Relaxed point defects in ZnMoO4 (P2/c)

Each is one defect in a periodic cell, named by the atoms that it adds and removes. Nearby atoms may have rearranged, and its site needn't be the most stable one. Unless it was free, the lattice is the bulk crystal's, which may come from another functional.

One interstitial Mo atom (Mo17O64Zn16, charge +6), loosely relaxed in r2SCAN:
97
Lattice="9.3533 -5.7417 -0.0011 -9.3533 -5.7417 0.0011 0.0199 -5.7417 -9.7382" pbc="T T T"
O -3.334 -14.927 -9.454
O 1.309 -14.97 -9.4
O -3.45 -9.24 -9.392
O 1.239 -9.217 -9.417
O -3.531 -12.186 -9.316
O 5.783 -12.17 -9.292
O 1.106 -12.116 -9.316
O 1.148 -6.452 -9.252
Mo -2.303 -13.258 -8.625
Mo 2.286 -13.223 -8.625
Zn 4.685 -10.446 -8.625
Zn -0.05 -16.134 -8.476
Zn -4.644 -10.59 -8.543
Zn -0.079 -10.435 -8.5
Mo 2.333 -7.496 -8.492
Mo -2.337 -7.426 -8.489
O -1.198 -12.192 -7.769
O 3.483 -12.237 -7.792
O -5.832 -12.166 -7.747
O -5.932 -9.291 -7.701
O 3.345 -9.278 -7.661
O -1.164 -6.347 -7.737
O -1.355 -14.912 -7.566
O -1.333 -9.151 -7.636
O 1.325 -13.768 -7.014
O 1.341 -8.029 -7.017
O 5.858 -7.954 -7.006
O -3.361 -7.94 -7.012
O 1.115 -10.803 -6.855
O -3.536 -10.745 -6.826
O 5.758 -10.728 -6.843
O 1.143 -5.001 -6.82
Mo -6.966 -9.585 -6.312
Mo 2.366 -9.755 -6.166
Mo 6.71 -9.401 -6.236
Zn -0.002 -12.517 -6.095
Mo -2.328 -9.651 -6.15
Zn 0.05 -6.859 -6.141
Zn -4.733 -6.813 -6.097
Zn 4.545 -6.693 -6.008
O 3.504 -10.818 -5.344
O -5.864 -10.681 -5.324
O -1.183 -10.715 -5.339
O -1.406 -13.65 -5.195
O -6.148 -8.057 -5.17
O 3.311 -8.056 -5.202
O -1.3 -7.927 -5.165
O -1.207 -4.898 -5.246
O 1.286 -9.265 -4.588
O -3.347 -9.053 -4.636
O 5.97 -9.185 -4.543
O 1.109 -3.697 -4.456
O 1.099 -12.233 -4.39
O -3.542 -6.394 -4.426
O 5.75 -6.323 -4.386
O 1.068 -6.428 -4.34
Mo -0.267 -4.722 -3.776
Zn -0.052 -10.423 -3.651
Mo 2.241 -7.816 -3.653
Mo -2.39 -7.511 -3.715
Mo 6.95 -7.416 -3.705
Zn 4.651 -10.422 -3.645
Zn -4.409 -10.198 -3.596
Mo -7.033 -7.477 -3.599
Zn 2.524 -5.113 -3.614
O -1.181 -12.184 -2.899
O 3.47 -6.667 -2.896
O -5.833 -6.414 -2.903
O -1.108 -6.319 -2.948
O -6.019 -9.233 -2.765
O -1.199 -3.57 -2.834
O 3.28 -9.279 -2.738
O -1.36 -9.191 -2.748
O -3.363 -7.968 -2.182
O 6.062 -8.037 -2.159
O 1.195 -8.085 -2.145
O 1.083 -4.959 -2.068
O 1.309 -2.242 -2.108
O 1.099 -10.811 -1.955
O -3.52 -4.98 -1.99
O 5.813 -5.053 -1.939
Zn -0.01 -6.758 -1.253
Zn 4.663 -6.83 -1.264
Mo 2.272 -9.76 -1.17
Mo -2.328 -9.702 -1.231
Zn -4.706 -6.844 -1.232
Zn -0.047 -1.047 -1.198
Mo -2.484 -3.888 -1.085
Mo 2.26 -3.859 -1.089
O -1.151 -10.747 -0.451
O -5.859 -5.083 -0.477
O -1.202 -4.96 -0.479
O 3.437 -5.022 -0.509
O 3.274 -7.986 -0.352
O -1.321 -7.95 -0.341
O 3.302 -2.292 -0.311
O -1.4 -2.228 -0.295

One interstitial Mo atom (Mo17O64Zn16, charge +5, atomic moments summing to 0.9 μB), loosely relaxed in r2SCAN:
97
Lattice="9.3533 -5.7417 -0.0011 -9.3533 -5.7417 0.0011 0.0199 -5.7417 -9.7382" pbc="T T T"
O -3.373 -14.93 -9.456
O 1.298 -14.974 -9.421
O -3.464 -9.247 -9.388
O 1.235 -9.227 -9.42
O -3.569 -12.181 -9.294
O 5.789 -12.18 -9.295
O 1.107 -12.136 -9.336
O 1.14 -6.464 -9.27
Mo 2.296 -13.223 -8.614
Zn 4.695 -10.428 -8.585
Zn -0.06 -16.114 -8.49
Mo -2.363 -13.247 -8.545
Zn -4.693 -10.558 -8.514
Zn -0.088 -10.461 -8.516
Mo 2.311 -7.499 -8.481
Mo -2.332 -7.431 -8.492
O -1.191 -12.161 -7.783
O 3.486 -12.209 -7.801
O -5.841 -12.176 -7.748
O 3.327 -9.258 -7.657
O -5.976 -9.249 -7.693
O -1.159 -6.348 -7.747
O -1.366 -14.905 -7.595
O -1.328 -9.15 -7.642
O 1.31 -13.758 -7.041
O 1.318 -8.014 -7.008
O 5.936 -7.987 -6.994
O -3.358 -7.938 -7.018
O 1.115 -10.796 -6.86
O 5.777 -10.753 -6.857
O -3.531 -10.732 -6.833
O 1.131 -5.02 -6.839
Mo -6.999 -9.61 -6.275
Mo 2.351 -9.745 -6.158
Mo 6.87 -9.579 -6.156
Zn -0.004 -12.528 -6.109
Mo -2.319 -9.645 -6.149
Zn -4.738 -6.822 -6.1
Zn 0.032 -6.824 -6.11
Zn 4.616 -6.774 -6.045
O -5.843 -10.707 -5.366
O 3.501 -10.802 -5.348
O -1.18 -10.717 -5.339
O -1.204 -4.909 -5.274
O -1.386 -13.646 -5.183
O -6.121 -8.041 -5.187
O 3.298 -8.04 -5.203
O -1.303 -7.933 -5.171
O 1.278 -9.255 -4.587
O -3.347 -9.051 -4.641
O 5.959 -9.138 -4.571
O 1.184 -3.644 -4.522
O 1.102 -12.22 -4.405
O -3.549 -6.385 -4.428
O 5.752 -6.302 -4.39
O 1.085 -6.411 -4.325
Zn 4.662 -10.401 -3.669
Mo -2.394 -7.498 -3.707
Mo 6.942 -7.42 -3.723
Mo -0.202 -4.703 -3.658
Zn -0.066 -10.417 -3.644
Zn -4.375 -10.22 -3.596
Mo 2.252 -7.805 -3.647
Mo -7.042 -7.491 -3.625
Zn 2.561 -5.089 -3.639
O -1.189 -12.189 -2.901
O 3.473 -6.655 -2.886
O -5.841 -6.43 -2.914
O -1.12 -6.352 -2.939
O -5.988 -9.239 -2.764
O -1.219 -3.564 -2.823
O 3.281 -9.275 -2.749
O -1.366 -9.185 -2.734
O -3.374 -7.96 -2.184
O 6.052 -8.035 -2.164
O 1.194 -8.081 -2.148
O 1.108 -4.933 -2.078
O 1.309 -2.246 -2.123
O 1.096 -10.81 -1.965
O -3.539 -4.972 -2.002
O 5.815 -5.045 -1.923
Zn 4.663 -6.819 -1.254
Mo 2.266 -9.756 -1.175
Mo -2.33 -9.686 -1.2
Zn -4.706 -6.828 -1.234
Zn -0.069 -6.827 -1.221
Zn -0.055 -1.054 -1.216
Mo -2.505 -3.886 -1.085
Mo 2.295 -3.84 -1.078
O -5.868 -5.081 -0.477
O -1.219 -4.965 -0.495
O 3.448 -5.025 -0.497
O -1.157 -10.762 -0.449
O 3.278 -7.997 -0.352
O -1.369 -7.982 -0.299
O 3.297 -2.288 -0.318
O -1.405 -2.24 -0.303

O in place of one Zn atom (Mo16O65Zn15, charge +2), loosely relaxed in r2SCAN:
96
Lattice="9.3533 -5.7417 -0.0011 -9.3533 -5.7417 0.0011 0.0199 -5.7417 -9.7382" pbc="T T T"
O -3.409 -9.238 -9.452
O -3.223 -14.943 -9.433
O 1.367 -9.232 -9.408
O -3.544 -12.159 -9.311
O 5.772 -12.196 -9.287
O 1.241 -6.498 -9.273
O 0.908 -14.922 -9.249
O 1.153 -12.169 -9.198
Mo -2.302 -13.196 -8.672
O 0.051 -15.684 -8.569
Zn 4.763 -10.397 -8.566
Zn -4.731 -10.393 -8.469
Zn 0.013 -10.38 -8.511
Mo -2.35 -7.524 -8.539
Mo 2.381 -7.53 -8.492
Mo 2.342 -13.189 -8.374
O -0.776 -14.96 -7.872
O -1.119 -12.182 -7.833
O -1.208 -6.485 -7.766
O -5.74 -12.201 -7.746
O 3.568 -12.148 -7.71
O -6.095 -9.191 -7.603
O -1.339 -9.229 -7.623
O 3.437 -9.243 -7.575
O 6.308 -8.136 -7.081
O -3.386 -8.062 -7.022
O 1.36 -8.021 -6.997
O 1.281 -13.713 -6.907
O 5.911 -10.744 -6.89
O -3.523 -10.834 -6.845
O 1.173 -10.765 -6.815
O 1.24 -5.122 -6.694
Zn -0.002 -6.77 -6.181
Mo -2.349 -9.711 -6.115
Mo 2.399 -9.708 -6.094
Zn 4.663 -6.713 -6.054
Zn -0.068 -12.472 -6.049
Mo -7.029 -9.706 -6.011
Zn -4.643 -6.902 -6.047
Mo 6.902 -9.661 -5.922
O -1.137 -10.774 -5.354
O -1.121 -4.958 -5.396
O 3.553 -10.812 -5.336
O -5.771 -10.736 -5.277
O -1.281 -7.987 -5.194
O 3.377 -7.985 -5.18
O 8.008 -8.033 -5.156
O -6.018 -7.988 -5.108
O -3.334 -9.204 -4.606
O 5.893 -9.345 -4.516
O 1.385 -9.209 -4.541
O 1.301 -3.461 -4.518
O 1.118 -12.155 -4.361
O -3.497 -6.45 -4.44
O 5.839 -6.531 -4.42
O 1.141 -6.408 -4.396
Zn 0.028 -10.388 -3.677
Mo -2.271 -7.518 -3.686
Mo 2.302 -7.516 -3.712
Zn 4.663 -10.679 -3.63
Zn -4.675 -10.314 -3.643
Mo -7.073 -7.517 -3.609
Mo 7.047 -7.514 -3.577
Zn -0.026 -4.636 -3.625
O -1.142 -12.149 -2.896
O 3.512 -6.529 -2.876
O -1.119 -6.406 -2.936
O 3.443 -9.332 -2.76
O -1.297 -9.205 -2.787
O -5.858 -6.449 -2.835
O -6.017 -9.202 -2.693
O -1.387 -3.47 -2.748
O -3.328 -8.001 -2.183
O 1.342 -8.027 -2.122
O 5.975 -7.989 -2.108
O 1.283 -2.253 -2.103
O 5.78 -5.009 -2.018
O 1.127 -10.717 -1.911
O -3.559 -5.076 -1.938
O 1.138 -5.03 -1.943
Mo 2.423 -9.654 -1.355
Mo -2.325 -9.715 -1.297
Zn -4.691 -6.915 -1.243
Zn 4.644 -6.78 -1.204
Zn 0.067 -6.714 -1.247
Mo -2.396 -3.967 -1.195
Mo 2.352 -3.968 -1.181
Zn 0.008 -1.034 -1.119
O -1.22 -10.859 -0.613
O 3.53 -5.085 -0.453
O -1.172 -5.026 -0.471
O -1.274 -7.962 -0.398
O -5.926 -4.977 -0.386
O -1.353 -2.279 -0.297
O 3.398 -2.325 -0.272
O 3.113 -8.084 -0.224

O in place of one Zn atom (Mo16O65Zn15, charge -2), loosely relaxed in r2SCAN:
96
Lattice="9.3533 -5.7417 -0.0011 -9.3533 -5.7417 0.0011 0.0199 -5.7417 -9.7382" pbc="T T T"
O 1.381 -14.899 -9.488
O -3.335 -9.249 -9.451
O -3.296 -14.922 -9.436
O 1.355 -9.231 -9.435
O 1.184 -12.188 -9.266
O -3.54 -12.126 -9.318
O 1.21 -6.521 -9.316
O 5.87 -12.154 -9.242
Mo -2.335 -13.206 -8.597
Mo 2.404 -13.266 -8.526
Zn -4.691 -10.41 -8.541
Zn 0.05 -10.442 -8.539
Mo -2.346 -7.599 -8.532
Mo 2.365 -7.53 -8.52
Zn 4.803 -10.399 -8.442
O 7.856 -10.216 -7.852
O -5.788 -12.181 -7.77
O -1.139 -12.166 -7.787
O 3.572 -12.177 -7.76
O -1.125 -6.726 -7.7
O -1.325 -9.325 -7.613
O -5.989 -9.219 -7.637
O 3.383 -9.239 -7.592
O -0.999 -14.655 -7.532
O 6.043 -8.03 -7.094
O 1.408 -13.716 -6.973
O -3.386 -8.078 -7.016
O 1.351 -8.02 -7.007
O -3.527 -10.819 -6.832
O 1.15 -10.795 -6.844
O 5.753 -10.764 -6.688
O 1.228 -5.113 -6.73
Zn 0.026 -12.56 -6.098
Mo -7.023 -9.699 -6.105
Mo -2.337 -9.723 -6.093
Mo 2.336 -9.701 -6.095
Mo 7.134 -9.67 -6.121
Zn -4.611 -6.764 -6.078
Zn 0.05 -6.777 -6.088
Zn 4.704 -6.812 -6.126
O -1.142 -10.792 -5.322
O 3.487 -10.767 -5.292
O -5.78 -10.725 -5.325
O -1.083 -5.002 -5.283
O -1.309 -8.009 -5.186
O 3.397 -8 -5.172
O 8.029 -8.007 -5.195
O -5.952 -7.954 -5.133
O -8.016 -9.194 -4.566
O -3.338 -9.215 -4.575
O 1.316 -9.199 -4.599
O 6.034 -9.246 -4.558
O 1.14 -12.183 -4.411
O 1.175 -6.475 -4.376
O 5.812 -6.462 -4.429
O -3.505 -6.439 -4.377
Zn -4.676 -10.381 -3.667
Zn 0.018 -10.419 -3.671
Zn 4.682 -10.364 -3.66
Mo 6.97 -7.564 -3.67
Mo -7.004 -7.507 -3.655
Mo -2.311 -7.525 -3.66
Mo 2.404 -7.54 -3.643
Zn 0.06 -4.676 -3.634
O -1.155 -12.258 -2.94
O -1.114 -6.455 -2.896
O -5.831 -6.417 -2.889
O 3.554 -6.421 -2.895
O -1.301 -9.217 -2.755
O 3.346 -9.192 -2.754
O -5.985 -9.191 -2.725
O -1.3 -3.5 -2.726
O -3.36 -7.984 -2.168
O 1.341 -7.995 -2.131
O 5.984 -8.015 -2.14
O 1.329 -2.251 -2.131
O 1.123 -10.774 -1.999
O -3.519 -5.025 -1.982
O 1.181 -5.024 -1.959
O 5.782 -5.01 -1.995
Zn -4.698 -6.789 -1.25
Mo -2.32 -9.711 -1.238
Mo 2.275 -9.681 -1.191
Zn 0.044 -6.805 -1.222
Zn 4.718 -6.752 -1.196
Mo -2.308 -3.972 -1.229
Mo 2.378 -3.937 -1.202
Zn -0.012 -1.039 -1.194
O -1.218 -10.876 -0.639
O -1.133 -5.067 -0.471
O -5.835 -5.013 -0.483
O 3.564 -5.005 -0.438
O -1.326 -7.979 -0.338
O 3.421 -7.96 -0.291
O -1.327 -2.308 -0.322
O 3.393 -2.279 -0.295

O in place of one Zn atom (Mo16O65Zn15, charge -4), loosely relaxed in r2SCAN:
96
Lattice="9.3533 -5.7417 -0.0011 -9.3533 -5.7417 0.0011 0.0199 -5.7417 -9.7382" pbc="T T T"
O 1.394 -14.919 -9.473
O 1.332 -9.266 -9.435
O -3.328 -9.25 -9.441
O 6.012 -9.228 -9.409
O -3.518 -12.206 -9.28
O 1.162 -12.23 -9.271
O 5.827 -12.156 -9.257
O 1.242 -6.574 -9.34
O 0.065 -16.229 -8.518
Mo -2.343 -13.314 -8.505
Mo 2.37 -13.329 -8.541
Zn 0.016 -10.474 -8.522
Zn 4.714 -10.456 -8.514
Zn -4.683 -10.445 -8.531
Mo -2.338 -7.551 -8.545
Mo 2.382 -7.561 -8.499
O -5.783 -12.16 -7.794
O -1.133 -12.218 -7.772
O 3.551 -12.215 -7.771
O -1.191 -6.561 -7.712
O -1.377 -14.903 -7.56
O -1.29 -9.256 -7.606
O 3.367 -9.258 -7.603
O -5.984 -9.232 -7.636
O 1.36 -13.773 -6.976
O -3.373 -8.05 -7.005
O 1.326 -8.04 -6.996
O 5.931 -7.952 -6.989
O -3.499 -10.774 -6.846
O 1.142 -10.818 -6.846
O 5.814 -10.749 -6.816
O 1.314 -5.176 -6.616
Zn 0.022 -12.58 -6.094
Mo -7.001 -9.681 -6.063
Mo -2.32 -9.676 -6.102
Mo 2.319 -9.708 -6.095
Mo 7.056 -9.659 -6.112
Zn -4.644 -6.786 -6.111
Zn 0.026 -6.721 -6.139
Zn 4.646 -6.727 -6.077
O -1.136 -10.761 -5.325
O 3.524 -10.767 -5.332
O -5.709 -10.733 -5.312
O -1.113 -5.012 -5.311
O -1.302 -7.974 -5.187
O 3.364 -8.002 -5.19
O 8.036 -7.998 -5.182
O -5.948 -7.965 -5.112
O -3.329 -9.177 -4.579
O 1.308 -9.237 -4.594
O -8.025 -9.199 -4.537
O 6.012 -9.185 -4.516
O 1.15 -12.193 -4.418
O 1.143 -6.508 -4.364
O -3.514 -6.41 -4.424
O 5.835 -6.419 -4.396
Zn 4.683 -10.377 -3.655
Zn -4.671 -10.338 -3.657
Mo -2.334 -7.506 -3.672
Mo 6.983 -7.544 -3.663
Zn 0.02 -4.692 -3.664
Zn -0.005 -10.426 -3.637
Mo -7.007 -7.509 -3.63
Mo 2.394 -7.55 -3.644
O -1.125 -12.242 -2.938
O -5.825 -6.41 -2.883
O -1.135 -6.448 -2.889
O 3.54 -6.419 -2.915
O -1.317 -9.195 -2.758
O 3.355 -9.187 -2.8
O -6.007 -9.181 -2.724
O -1.293 -3.493 -2.715
O -3.391 -7.958 -2.189
O 1.337 -7.997 -2.12
O 6.006 -7.999 -2.121
O 1.319 -2.235 -2.117
O 1.124 -10.752 -1.995
O -3.509 -5.019 -1.975
O 1.152 -5.023 -1.978
O 5.727 -4.985 -1.999
Mo -2.344 -9.681 -1.234
Mo 2.31 -9.653 -1.191
Zn -4.704 -6.783 -1.197
Zn -0.006 -6.837 -1.213
Zn 4.719 -6.735 -1.229
Mo -2.305 -3.96 -1.213
Mo 2.341 -3.94 -1.202
Zn -0.005 -0.97 -1.165
O -1.303 -10.912 -0.676
O -1.128 -5.071 -0.461
O -5.798 -5.004 -0.491
O 3.518 -5.045 -0.465
O -1.347 -8.026 -0.321
O 3.439 -7.96 -0.32
O -1.307 -2.293 -0.311
O 3.395 -2.32 -0.303

O in place of one Zn atom (Mo16O65Zn15, charge +1, atomic moments summing to 0.9 μB), loosely relaxed in r2SCAN:
96
Lattice="9.3533 -5.7417 -0.0011 -9.3533 -5.7417 0.0011 0.0199 -5.7417 -9.7382" pbc="T T T"
O -3.254 -14.941 -9.453
O -3.404 -9.243 -9.455
O 1.36 -9.224 -9.401
O 0.965 -14.859 -9.253
O -3.541 -12.171 -9.303
O 5.775 -12.203 -9.296
O 1.231 -6.497 -9.26
O 1.156 -12.146 -9.202
Mo -2.274 -13.21 -8.681
O 0.049 -15.642 -8.555
Zn 4.758 -10.399 -8.565
Zn -4.727 -10.395 -8.469
Zn 0.016 -10.39 -8.516
Mo -2.347 -7.526 -8.543
Mo 2.377 -7.526 -8.486
Mo 2.313 -13.2 -8.368
O -0.845 -14.905 -7.861
O -1.117 -12.164 -7.834
O -1.198 -6.495 -7.775
O -5.742 -12.203 -7.736
O 3.57 -12.16 -7.723
O -6.061 -9.189 -7.579
O -1.332 -9.23 -7.631
O 3.433 -9.243 -7.575
O 6.295 -8.128 -7.082
O -3.377 -8.058 -7.026
O 1.361 -8.021 -6.988
O 1.327 -13.678 -6.876
O 5.927 -10.754 -6.908
O -3.515 -10.827 -6.846
O 1.174 -10.761 -6.814
O 1.28 -5.135 -6.654
Zn 0.007 -6.752 -6.178
Zn -0.065 -12.48 -6.052
Mo -2.338 -9.706 -6.119
Mo 2.399 -9.708 -6.089
Zn -4.655 -6.903 -6.063
Zn 4.668 -6.724 -6.054
Mo -7.005 -9.705 -6.008
Mo 6.94 -9.667 -5.971
O -1.133 -10.774 -5.353
O -1.1 -4.973 -5.41
O 3.56 -10.814 -5.336
O -5.754 -10.743 -5.257
O -1.279 -7.987 -5.203
O 3.381 -8.004 -5.17
O 8.03 -8.04 -5.157
O -5.995 -7.986 -5.077
O 5.927 -9.359 -4.551
O -3.332 -9.205 -4.616
O -8.04 -9.198 -4.508
O 1.381 -9.223 -4.538
O -3.498 -6.448 -4.457
O 1.124 -12.149 -4.357
O 5.847 -6.55 -4.435
O 1.145 -6.422 -4.384
Zn 0.019 -10.391 -3.66
Mo -2.281 -7.516 -3.692
Mo 2.302 -7.532 -3.695
Zn 4.66 -10.654 -3.633
Zn -4.68 -10.302 -3.638
Mo -7.07 -7.513 -3.602
Mo 7.052 -7.535 -3.593
Zn -0.015 -4.646 -3.642
O -1.143 -12.165 -2.914
O 3.511 -6.542 -2.865
O -1.125 -6.407 -2.941
O -1.312 -9.206 -2.795
O -5.858 -6.446 -2.825
O -1.379 -3.485 -2.754
O 3.407 -9.34 -2.723
O -6.021 -9.196 -2.68
O -3.354 -7.998 -2.214
O 1.321 -8.027 -2.13
O 5.974 -8.007 -2.12
O 1.279 -2.243 -2.092
O 5.759 -5.017 -2.035
O 1.103 -10.724 -1.888
O -3.563 -5.076 -1.946
O 1.135 -5.026 -1.944
Mo -2.347 -9.72 -1.297
Mo 2.387 -9.659 -1.299
Zn -4.684 -6.91 -1.231
Zn 4.64 -6.792 -1.205
Zn 0.063 -6.723 -1.243
Mo -2.395 -3.97 -1.204
Mo 2.342 -3.961 -1.176
Zn -0.005 -1.016 -1.111
O -1.268 -10.884 -0.65
O 3.523 -5.076 -0.452
O -1.17 -5.024 -0.477
O -1.316 -7.935 -0.432
O -5.935 -4.993 -0.372
O -1.354 -2.285 -0.305
O 3.387 -2.315 -0.267
O 3.125 -8.08 -0.225

O in place of one Zn atom (Mo16O65Zn15, charge -1, atomic moments summing to 0.9 μB), loosely relaxed in r2SCAN:
96
Lattice="9.3533 -5.7417 -0.0011 -9.3533 -5.7417 0.0011 0.0199 -5.7417 -9.7382" pbc="T T T"
O 1.369 -14.907 -9.477
O -3.336 -9.244 -9.451
O -3.251 -14.945 -9.391
O 1.359 -9.224 -9.434
O 1.171 -12.188 -9.263
O -3.544 -12.105 -9.334
O 1.227 -6.502 -9.288
O 5.883 -12.148 -9.239
Mo -2.369 -13.188 -8.631
Mo 2.388 -13.268 -8.524
Zn -4.708 -10.394 -8.533
Zn 0.045 -10.442 -8.546
Zn 4.744 -10.414 -8.5
Mo -2.333 -7.592 -8.531
Mo 2.381 -7.527 -8.514
O 8.043 -10.212 -7.921
O -5.762 -12.187 -7.769
O -1.146 -12.197 -7.806
O 3.563 -12.184 -7.755
O -1.109 -6.71 -7.703
O -1.324 -9.32 -7.615
O -6.008 -9.219 -7.625
O 3.398 -9.237 -7.599
O -0.959 -14.758 -7.478
O 6.104 -8.043 -7.074
O 1.375 -13.732 -6.972
O -3.38 -8.075 -7.02
O 1.371 -8.026 -7.001
O 1.156 -10.793 -6.85
O -3.524 -10.821 -6.835
O 5.767 -10.743 -6.757
O 1.217 -5.123 -6.729
Zn 0.025 -12.525 -6.1
Mo -7.034 -9.712 -6.095
Mo -2.336 -9.721 -6.093
Mo 2.345 -9.704 -6.104
Zn -4.64 -6.809 -6.087
Zn 0.067 -6.812 -6.073
Zn 4.707 -6.78 -6.109
Mo 7.023 -9.683 -6.031
O -1.137 -10.793 -5.33
O 3.516 -10.777 -5.322
O -5.785 -10.738 -5.326
O -1.115 -5 -5.32
O -1.312 -8.011 -5.18
O 3.412 -8.003 -5.169
O 8.022 -7.999 -5.169
O -5.974 -7.973 -5.132
O 6.005 -9.283 -4.556
O -8.032 -9.205 -4.559
O -3.338 -9.223 -4.573
O 1.336 -9.207 -4.602
O 1.133 -12.182 -4.41
O 1.175 -6.482 -4.367
O 5.832 -6.483 -4.42
O -3.517 -6.44 -4.415
Zn -4.69 -10.377 -3.663
Zn 0.03 -10.393 -3.671
Mo -7.023 -7.517 -3.659
Mo -2.328 -7.516 -3.665
Zn 4.612 -10.421 -3.631
Mo 2.416 -7.54 -3.642
Mo 7.028 -7.519 -3.625
Zn 0.049 -4.683 -3.636
O -1.134 -12.189 -2.92
O -5.842 -6.415 -2.905
O -1.127 -6.437 -2.917
O 3.562 -6.418 -2.895
O -1.3 -9.203 -2.755
O -1.315 -3.48 -2.751
O -5.995 -9.191 -2.723
O 3.341 -9.188 -2.748
O -3.361 -7.967 -2.162
O 1.342 -7.996 -2.127
O 6.002 -7.994 -2.13
O 1.322 -2.249 -2.125
O 1.126 -10.774 -1.992
O -3.526 -5.015 -1.994
O 1.169 -5.026 -1.956
O 5.788 -4.998 -1.991
Mo -2.305 -9.713 -1.251
Zn -4.729 -6.775 -1.266
Mo 2.266 -9.677 -1.182
Zn 0.041 -6.793 -1.236
Zn 4.708 -6.754 -1.194
Mo -2.322 -3.961 -1.232
Mo 2.365 -3.941 -1.206
Zn 0.019 -1.032 -1.161
O -1.203 -10.868 -0.644
O -1.141 -5.056 -0.486
O -5.832 -5.008 -0.485
O 3.558 -5.018 -0.453
O -1.325 -7.976 -0.335
O 3.41 -7.961 -0.282
O -1.321 -2.3 -0.325
O 3.398 -2.281 -0.296

O in place of one Zn atom (Mo16O65Zn15, charge -3, atomic moments summing to 0.8 μB), loosely relaxed in r2SCAN:
96
Lattice="9.3533 -5.7417 -0.0011 -9.3533 -5.7417 0.0011 0.0199 -5.7417 -9.7382" pbc="T T T"
O 1.425 -14.87 -9.521
O -3.335 -14.971 -9.415
O 1.337 -9.257 -9.433
O -3.335 -9.238 -9.441
O -3.529 -12.186 -9.297
O 1.175 -12.21 -9.265
O 5.835 -12.168 -9.262
O 1.223 -6.565 -9.335
O 0.055 -16.134 -8.536
Mo -2.363 -13.281 -8.518
Mo 2.399 -13.281 -8.525
Zn 0.017 -10.462 -8.52
Zn -4.685 -10.426 -8.539
Zn 4.717 -10.426 -8.508
Mo -2.341 -7.552 -8.533
Mo 2.382 -7.558 -8.508
O -5.793 -12.165 -7.785
O -1.138 -12.208 -7.779
O 3.566 -12.185 -7.749
O -1.184 -6.557 -7.712
O -5.984 -9.229 -7.629
O -1.298 -9.25 -7.609
O 3.372 -9.24 -7.599
O -1.393 -14.88 -7.529
O 1.362 -13.781 -7.001
O -3.373 -8.041 -7.016
O 1.334 -8.03 -7.007
O 5.942 -7.959 -7.01
O -3.507 -10.779 -6.851
O 1.144 -10.816 -6.842
O 5.825 -10.759 -6.815
O 1.331 -5.192 -6.586
Zn 0.021 -12.587 -6.105
Mo -6.982 -9.691 -6.061
Mo -2.321 -9.69 -6.102
Mo 2.324 -9.709 -6.085
Mo 7.053 -9.682 -6.083
Zn -4.638 -6.792 -6.079
Zn 0.028 -6.755 -6.118
Zn 4.657 -6.742 -6.077
O -1.135 -10.772 -5.332
O 3.532 -10.777 -5.328
O -5.71 -10.732 -5.307
O -1.113 -5.029 -5.312
O -1.302 -7.985 -5.181
O 3.368 -7.997 -5.175
O 8.037 -8.006 -5.179
O -5.949 -7.982 -5.124
O -8.022 -9.206 -4.554
O -3.33 -9.183 -4.588
O 1.312 -9.226 -4.583
O 6.005 -9.191 -4.54
O 1.144 -12.191 -4.422
O 1.141 -6.487 -4.358
O -3.509 -6.408 -4.413
O 5.835 -6.424 -4.401
Zn -0.009 -10.428 -3.653
Zn 4.683 -10.389 -3.654
Zn -4.668 -10.329 -3.652
Mo -2.328 -7.512 -3.664
Mo 6.989 -7.54 -3.663
Zn 0.023 -4.686 -3.651
Mo -7.012 -7.514 -3.639
Mo 2.379 -7.539 -3.645
O -1.126 -12.231 -2.947
O -5.828 -6.407 -2.892
O -1.13 -6.449 -2.882
O 3.535 -6.425 -2.907
O -1.318 -9.204 -2.751
O 3.365 -9.189 -2.765
O -6.007 -9.187 -2.717
O -1.299 -3.486 -2.72
O -3.389 -7.978 -2.182
O 1.33 -8.005 -2.131
O 6 -7.996 -2.131
O 1.318 -2.247 -2.122
O 1.126 -10.773 -1.992
O -3.517 -5.031 -1.976
O 1.15 -5.031 -1.972
O 5.727 -4.989 -2
Mo -2.355 -9.69 -1.241
Mo 2.316 -9.68 -1.225
Zn -4.707 -6.796 -1.221
Zn -0.003 -6.845 -1.2
Zn 4.709 -6.743 -1.231
Mo -2.312 -3.966 -1.217
Mo 2.34 -3.952 -1.203
Zn -0.009 -1.008 -1.186
O -1.318 -10.932 -0.714
O -1.133 -5.071 -0.461
O -5.811 -5.021 -0.494
O 3.526 -5.046 -0.456
O -1.346 -8.04 -0.306
O 3.43 -7.96 -0.292
O -1.318 -2.286 -0.298
O 3.392 -2.312 -0.289
